Relaxed structures from a DFT study of an adlayer of SiH on Si/Ti-terminated C54-TiSi2(131) (axes a < b < c)

They can include metastable forms and reference structures, such as a clean host or a free molecule. Learned potentials proposed many of the starting structures, and made any amorphous part.

A slab (H15Si63Ti24), relaxed in rev-vdW-DF2 with the first 36 atoms held:
102
Lattice="11.2998 0 0 -0.3276 9.7828 0 0 0 25" pbc="T T F"
Ti 2.534 0.134 6.02
Si -0.004 1.211 6
Si 8.731 2.317 6.04
Ti 6.192 3.394 6.02
Si 3.653 4.472 6
Si 1.088 5.578 6.04
Ti 9.849 6.655 6.02
Si 7.311 7.733 6
Si 4.746 8.839 6.04
Si 6.667 0.95 6.575
Si 4.103 2.057 6.615
Ti 1.564 3.134 6.596
Si 10.325 4.211 6.575
Si 7.76 5.317 6.615
Ti 5.221 6.395 6.596
Si 2.682 7.472 6.575
Si 0.117 8.578 6.615
Ti 8.879 9.656 6.596
Si 4.083 0.167 8.302
Si 1.518 1.274 8.342
Ti 10.279 2.351 8.322
Si 7.74 3.428 8.302
Si 5.175 4.535 8.342
Ti 2.636 5.612 8.322
Si 0.098 6.689 8.302
Si 8.832 7.796 8.342
Ti 6.294 8.873 8.322
Si 8.189 1.013 8.918
Ti 5.651 2.09 8.898
Si 3.112 3.168 8.878
Si 0.547 4.274 8.918
Ti 9.308 5.351 8.898
Si 6.769 6.428 8.878
Si 4.204 7.535 8.918
Ti 1.666 8.612 8.898
Si 10.427 9.69 8.878
Ti 3.055 1.311 10.613
Si 0.521 2.405 10.592
Si 4.188 5.665 10.6
Si 1.603 6.724 10.616
Ti 10.375 7.839 10.637
Si 7.807 8.92 10.586
Si 5.558 0.24 10.68
Si 9.228 3.492 10.657
Ti 6.713 4.6 10.694
Si 7.128 2.117 11.122
Ti 9.741 1.038 11.211
Si 4.6 3.25 11.215
Ti 2.097 4.309 11.206
Si 10.807 5.361 11.156
Si 3.182 8.636 11.157
Si 0.637 9.777 11.19
Si 8.272 6.542 11.257
Ti 5.746 7.582 11.346
Si 0.73 7.824 12.716
Ti 7.141 0.286 12.933
Si 4.54 1.4 12.908
Si 2.036 2.405 12.861
Si 8.266 4.687 12.887
Ti 3.161 6.745 12.917
Si 9.219 8.966 12.869
Si 5.584 5.685 12.984
Ti 10.808 3.567 13.073
Si 8.601 2.285 13.163
Si 0.013 1.036 13.32
Si 1.003 5.499 13.312
Si 4.622 8.859 13.393
Si 3.651 4.229 13.488
Si 7.331 7.655 13.541
Ti 6.161 3.28 13.583
Ti 9.905 6.565 13.64
Ti 2.084 9.777 13.603
Si 10.923 8.778 14.767
Si 1.233 3.539 15.128
Si 10.284 2.216 15.15
Si 3.57 7.868 15.24
Si 8.14 1.046 15.279
Si 6.185 5.24 15.318
Si 2.391 5.739 15.291
Si 5.935 0.097 15.392
Si 9.56 4.693 15.43
Si 8.004 6.691 15.557
Si 2.562 1.682 15.693
Si 4.845 2.179 15.672
Si 0.218 6.688 15.831
Si 7.633 3.329 15.865
Si 1.63 8.87 16.016
H 10.262 9.392 15.98
H 5.085 5.446 16.316
H 8.691 0.19 16.407
H 0.831 4.052 16.497
H 4.369 7.587 16.476
H 6.074 8.97 16.501
H 10.72 1.964 16.568
H 3.04 5.359 16.596
H 10.119 4.723 16.833
H 8.135 7.478 16.828
H 5.169 2.616 17.09
H 2.207 1.562 17.162
H 7.38 3.477 17.344
H 11.065 6.729 17.265
H 1.528 9.043 17.495

A slab (H15Si63Ti24), relaxed in rev-vdW-DF2 with the first 36 atoms held:
102
Lattice="11.2998 0 0 -0.3276 9.7828 0 0 0 25" pbc="T T F"
Ti 2.534 0.134 6.02
Si -0.004 1.211 6
Si 8.731 2.317 6.04
Ti 6.192 3.394 6.02
Si 3.653 4.472 6
Si 1.088 5.578 6.04
Ti 9.849 6.655 6.02
Si 7.311 7.733 6
Si 4.746 8.839 6.04
Si 6.667 0.95 6.575
Si 4.103 2.057 6.615
Ti 1.564 3.134 6.596
Si 10.325 4.211 6.575
Si 7.76 5.317 6.615
Ti 5.221 6.395 6.596
Si 2.682 7.472 6.575
Si 0.117 8.578 6.615
Ti 8.879 9.656 6.596
Si 4.083 0.167 8.302
Si 1.518 1.274 8.342
Ti 10.279 2.351 8.322
Si 7.74 3.428 8.302
Si 5.175 4.535 8.342
Ti 2.636 5.612 8.322
Si 0.098 6.689 8.302
Si 8.832 7.796 8.342
Ti 6.294 8.873 8.322
Si 8.189 1.013 8.918
Ti 5.651 2.09 8.898
Si 3.112 3.168 8.878
Si 0.547 4.274 8.918
Ti 9.308 5.351 8.898
Si 6.769 6.428 8.878
Si 4.204 7.535 8.918
Ti 1.666 8.612 8.898
Si 10.427 9.69 8.878
Ti 3.062 1.323 10.634
Si 0.506 2.396 10.605
Si 4.154 5.636 10.574
Ti 10.383 7.838 10.641
Si 7.838 8.936 10.592
Si 5.564 0.249 10.665
Si 9.236 3.47 10.651
Ti 6.714 4.588 10.665
Si 1.587 6.769 10.692
Si 7.178 2.107 11.134
Si 10.843 5.346 11.103
Si 3.179 8.64 11.147
Si 0.95 0.015 11.227
Si 4.617 3.232 11.231
Si 8.281 6.527 11.213
Ti 5.751 7.578 11.193
Ti 9.728 1.048 11.282
Ti 2.079 4.307 11.287
Si 8.368 4.573 12.745
Si 5.514 5.728 12.839
Ti 7.135 0.264 12.901
Si 4.665 1.303 12.885
Si 2.009 2.412 12.901
Si 0.592 7.937 12.862
Si 9.317 8.938 12.926
Ti 10.763 3.482 12.983
Ti 3.059 6.778 12.957
Si 0.834 5.534 13.342
Si 7.29 7.607 13.269
Si 4.663 8.639 13.361
Si 0.002 1.004 13.454
Ti 6.196 3.365 13.469
Si 3.725 4.225 13.528
Si 8.554 2.231 13.574
Ti 2.499 0.107 13.7
Ti 9.728 6.576 13.783
Si 7.164 5.645 14.777
Si 8.284 0.43 15.237
Si 0.872 3.891 15.182
Si 2.614 5.612 15.179
Si 2.323 8.019 15.332
Si 5.85 9.147 15.293
Si 9.851 3.051 15.411
Si 4.676 3.063 15.511
Si 2.303 2.112 15.581
Si 0.346 9.644 15.611
Si 4.264 0.666 15.693
Si 7.371 3.392 15.678
Si 0.115 6.945 15.734
Si 9.501 8.503 15.671
H 6.306 6.24 15.866
Si 9.208 5.269 15.955
H 6.135 8.146 16.371
H 8.033 1.118 16.557
H 10.232 2.208 16.591
H 0.412 4.348 16.562
H 3.053 5.501 16.611
H 2.999 8.021 16.683
H 4.721 3.825 16.812
H 0.85 0.336 17.033
H 2.261 2.06 17.095
H 9.214 8.211 17.135
H 3.932 0.537 17.165
H 7.159 3.259 17.16
H -0.016 6.768 17.23
H 9.032 5.552 17.418

A slab (H18Si66Ti24), relaxed in rev-vdW-DF2 with the first 36 atoms held:
108
Lattice="11.2998 0 0 -0.3276 9.7828 0 0 0 25" pbc="T T F"
Ti 2.534 0.134 6.02
Si -0.004 1.211 6
Si 8.731 2.317 6.04
Ti 6.192 3.394 6.02
Si 3.653 4.472 6
Si 1.088 5.578 6.04
Ti 9.849 6.655 6.02
Si 7.311 7.733 6
Si 4.746 8.839 6.04
Si 6.667 0.95 6.575
Si 4.103 2.057 6.615
Ti 1.564 3.134 6.596
Si 10.325 4.211 6.575
Si 7.76 5.317 6.615
Ti 5.221 6.395 6.596
Si 2.682 7.472 6.575
Si 0.117 8.578 6.615
Ti 8.879 9.656 6.596
Si 4.083 0.167 8.302
Si 1.518 1.274 8.342
Ti 10.279 2.351 8.322
Si 7.74 3.428 8.302
Si 5.175 4.535 8.342
Ti 2.636 5.612 8.322
Si 0.098 6.689 8.302
Si 8.832 7.796 8.342
Ti 6.294 8.873 8.322
Si 8.189 1.013 8.918
Ti 5.651 2.09 8.898
Si 3.112 3.168 8.878
Si 0.547 4.274 8.918
Ti 9.308 5.351 8.898
Si 6.769 6.428 8.878
Si 4.204 7.535 8.918
Ti 1.666 8.612 8.898
Si 10.427 9.69 8.878
Si 5.58 0.215 10.629
Si 0.489 2.432 10.604
Ti 6.726 4.582 10.649
Si 4.173 5.677 10.599
Si 1.585 6.711 10.592
Si 7.825 8.919 10.589
Ti 3.055 1.334 10.663
Si 9.197 3.506 10.705
Ti 10.376 7.854 10.668
Si 0.941 0.04 11.145
Si 10.837 5.325 11.084
Si 3.183 8.587 11.074
Ti 9.712 1.059 11.234
Si 7.175 2.088 11.152
Si 4.605 3.293 11.184
Ti 2.089 4.309 11.228
Si 8.267 6.538 11.238
Ti 5.752 7.571 11.276
Si 4.657 1.354 12.703
Si 0.721 7.864 12.655
Si 8.258 4.635 12.854
Si 5.626 5.654 12.876
Si 9.217 8.99 12.909
Si 1.9 2.518 12.958
Ti 7.082 0.258 13.062
Ti 10.713 3.539 13.094
Ti 3.106 6.781 13.07
Si 0.882 5.536 13.227
Si 4.534 8.818 13.243
Si -0.005 1.018 13.264
Si 8.547 2.269 13.431
Si 3.639 4.324 13.359
Si 7.257 7.565 13.424
Ti 6.095 3.278 13.699
Ti 2.452 0.119 13.766
Ti 9.823 6.678 13.839
Si 3.835 2.327 14.831
Si 0.013 8.697 14.773
Si 8.582 0.388 15.221
Si 4.649 6.923 15.214
Si 10.302 2.021 15.289
Si 0.964 3.598 15.297
Si 2.363 5.478 15.26
Si 7.68 6.193 15.329
Si 5.888 8.954 15.305
Si 9.709 4.723 15.435
Si 2.189 7.993 15.502
Si 5.991 1.604 15.573
Si 7.681 3.588 15.712
Si 5.631 4.861 15.698
Si 1.305 1.289 15.768
Si 4.032 0.152 15.87
Si 0.226 6.5 15.851
Si 9.121 8.113 16.004
H 3.34 2.927 16.134
H 10.753 9.395 16.054
H 8.001 1.062 16.457
H 3.045 5.313 16.6
H 7.737 7.156 16.612
H 9.995 2.49 16.699
H 0.6 3.898 16.746
H 4.319 7.178 16.676
H 6.436 8.831 16.706
H 9.897 4.824 16.938
H 2.244 8.046 17.01
H 6.023 1.759 17.07
H 1.415 0.993 17.248
H 7.612 3.388 17.203
H 5.336 4.568 17.152
H 3.816 0.361 17.34
H 0.083 6.664 17.335
H 9.546 8.072 17.442

A slab (H18Si66Ti24), relaxed in rev-vdW-DF2 with the first 36 atoms held:
108
Lattice="11.2998 0 0 -0.3276 9.7828 0 0 0 25" pbc="T T F"
Ti 2.534 0.134 6.02
Si -0.004 1.211 6
Si 8.731 2.317 6.04
Ti 6.192 3.394 6.02
Si 3.653 4.472 6
Si 1.088 5.578 6.04
Ti 9.849 6.655 6.02
Si 7.311 7.733 6
Si 4.746 8.839 6.04
Si 6.667 0.95 6.575
Si 4.103 2.057 6.615
Ti 1.564 3.134 6.596
Si 10.325 4.211 6.575
Si 7.76 5.317 6.615
Ti 5.221 6.395 6.596
Si 2.682 7.472 6.575
Si 0.117 8.578 6.615
Ti 8.879 9.656 6.596
Si 4.083 0.167 8.302
Si 1.518 1.274 8.342
Ti 10.279 2.351 8.322
Si 7.74 3.428 8.302
Si 5.175 4.535 8.342
Ti 2.636 5.612 8.322
Si 0.098 6.689 8.302
Si 8.832 7.796 8.342
Ti 6.294 8.873 8.322
Si 8.189 1.013 8.918
Ti 5.651 2.09 8.898
Si 3.112 3.168 8.878
Si 0.547 4.274 8.918
Ti 9.308 5.351 8.898
Si 6.769 6.428 8.878
Si 4.204 7.535 8.918
Ti 1.666 8.612 8.898
Si 10.427 9.69 8.878
Ti 3.062 1.326 10.644
Si 0.521 2.409 10.598
Ti 6.72 4.587 10.644
Si 4.179 5.67 10.598
Ti 10.377 7.848 10.644
Si 7.836 8.931 10.598
Si 5.559 0.242 10.685
Si 9.216 3.503 10.686
Si 1.574 6.764 10.685
Si 7.168 2.091 11.115
Si 10.826 5.352 11.115
Si 3.183 8.613 11.115
Ti 9.738 1.055 11.248
Si 4.629 3.252 11.157
Ti 2.096 4.316 11.248
Si 8.286 6.513 11.157
Ti 5.753 7.577 11.248
Si 0.644 9.774 11.157
Si 4.572 1.423 12.869
Si 2.012 2.436 12.903
Si 8.229 4.685 12.87
Si 5.669 5.697 12.904
Si 0.587 7.946 12.87
Si 9.327 8.958 12.904
Ti 7.114 0.285 12.988
Ti 10.771 3.546 12.989
Ti 3.129 6.807 12.987
Si 0.044 1.018 13.309
Si 8.555 2.305 13.312
Si 3.7 4.279 13.31
Si 0.913 5.566 13.312
Si 7.359 7.539 13.309
Si 4.571 8.826 13.312
Ti 2.472 0.059 13.746
Ti 6.128 3.32 13.745
Ti 9.787 6.581 13.745
Si 8.591 0.518 15.108
Si 10.229 2.27 15.15
Si 0.95 3.777 15.108
Si 4.605 7.039 15.107
Si 2.585 5.532 15.15
Si 6.245 8.79 15.15
Si 0.566 0.08 15.539
Si 5.906 1.517 15.48
Si 4.225 3.338 15.539
Si 9.562 4.779 15.479
Si 7.882 6.6 15.54
Si 1.919 8.042 15.483
Si 4.014 0.209 15.744
Si 2.344 1.987 15.712
Si 7.67 3.471 15.743
Si 6 5.25 15.71
Si 0.028 6.731 15.743
Si 9.658 8.51 15.71
H 8.162 1.014 16.468
H 0.521 4.272 16.468
H 4.175 7.535 16.466
H 10.325 2.397 16.645
H 2.685 5.654 16.646
H 6.341 8.917 16.647
H 0.663 0.51 16.983
H 6.204 1.562 16.961
H 4.325 3.769 16.984
H 9.864 4.82 16.959
H 7.984 7.027 16.986
H 2.216 8.086 16.964
H 2.221 1.943 17.22
H 7.612 3.235 17.227
H 5.878 5.206 17.218
H -0.03 6.494 17.227
H 9.535 8.467 17.218
H 3.629 9.755 17.228

A slab (H18Si66Ti24), relaxed in rev-vdW-DF2 with the first 36 atoms held:
108
Lattice="11.2998 0 0 -0.3276 9.7828 0 0 0 25" pbc="T T F"
Ti 2.534 0.134 6.02
Si -0.004 1.211 6
Si 8.731 2.317 6.04
Ti 6.192 3.394 6.02
Si 3.653 4.472 6
Si 1.088 5.578 6.04
Ti 9.849 6.655 6.02
Si 7.311 7.733 6
Si 4.746 8.839 6.04
Si 6.667 0.95 6.575
Si 4.103 2.057 6.615
Ti 1.564 3.134 6.596
Si 10.325 4.211 6.575
Si 7.76 5.317 6.615
Ti 5.221 6.395 6.596
Si 2.682 7.472 6.575
Si 0.117 8.578 6.615
Ti 8.879 9.656 6.596
Si 4.083 0.167 8.302
Si 1.518 1.274 8.342
Ti 10.279 2.351 8.322
Si 7.74 3.428 8.302
Si 5.175 4.535 8.342
Ti 2.636 5.612 8.322
Si 0.098 6.689 8.302
Si 8.832 7.796 8.342
Ti 6.294 8.873 8.322
Si 8.189 1.013 8.918
Ti 5.651 2.09 8.898
Si 3.112 3.168 8.878
Si 0.547 4.274 8.918
Ti 9.308 5.351 8.898
Si 6.769 6.428 8.878
Si 4.204 7.535 8.918
Ti 1.666 8.612 8.898
Si 10.427 9.69 8.878
Si 5.58 0.215 10.629
Si 0.489 2.432 10.605
Ti 6.727 4.582 10.649
Si 4.173 5.677 10.599
Si 1.585 6.71 10.591
Si 7.825 8.919 10.589
Ti 3.055 1.334 10.663
Si 9.197 3.505 10.705
Ti 10.376 7.854 10.668
Si 0.94 0.04 11.145
Si 10.837 5.325 11.085
Si 3.183 8.587 11.073
Ti 9.712 1.058 11.234
Si 7.176 2.088 11.152
Si 4.605 3.293 11.183
Ti 2.089 4.309 11.228
Si 8.267 6.537 11.237
Ti 5.752 7.571 11.276
Si 4.657 1.354 12.702
Si 0.721 7.864 12.654
Si 8.258 4.635 12.853
Si 5.626 5.654 12.875
Si 9.215 8.989 12.91
Si 1.901 2.517 12.958
Ti 7.081 0.258 13.063
Ti 10.713 3.539 13.094
Ti 3.106 6.781 13.07
Si 0.882 5.537 13.227
Si 4.533 8.818 13.244
Si -0.006 1.017 13.264
Si 8.547 2.27 13.43
Si 3.639 4.324 13.358
Si 7.256 7.563 13.426
Ti 6.095 3.278 13.696
Ti 2.451 0.119 13.768
Ti 9.823 6.678 13.84
Si 3.837 2.329 14.831
Si 0.013 8.695 14.771
Si 8.58 0.389 15.219
Si 4.646 6.923 15.217
Si 10.302 2.021 15.289
Si 0.966 3.597 15.297
Si 2.361 5.479 15.259
Si 7.682 6.197 15.337
Si 5.889 8.95 15.305
Si 9.707 4.721 15.433
Si 2.187 7.993 15.506
Si 5.994 1.602 15.569
Si 7.679 3.59 15.712
Si 5.629 4.86 15.695
Si 1.304 1.288 15.77
Si 0.225 6.499 15.85
Si 4.033 0.153 15.87
Si 9.127 8.119 16.004
H 3.346 2.93 16.134
H 10.742 9.39 16.051
H 8 1.062 16.457
H 3.044 5.316 16.599
H 7.737 7.149 16.621
H 9.995 2.489 16.7
H 0.601 3.898 16.745
H 4.313 7.174 16.678
H 6.438 8.831 16.707
H 9.898 4.819 16.935
H 2.236 8.05 17.014
H 6.026 1.758 17.067
H 5.33 4.559 17.146
H 1.412 0.991 17.25
H 7.61 3.389 17.204
H 3.819 0.364 17.34
H 0.079 6.662 17.334
H 9.547 8.076 17.444
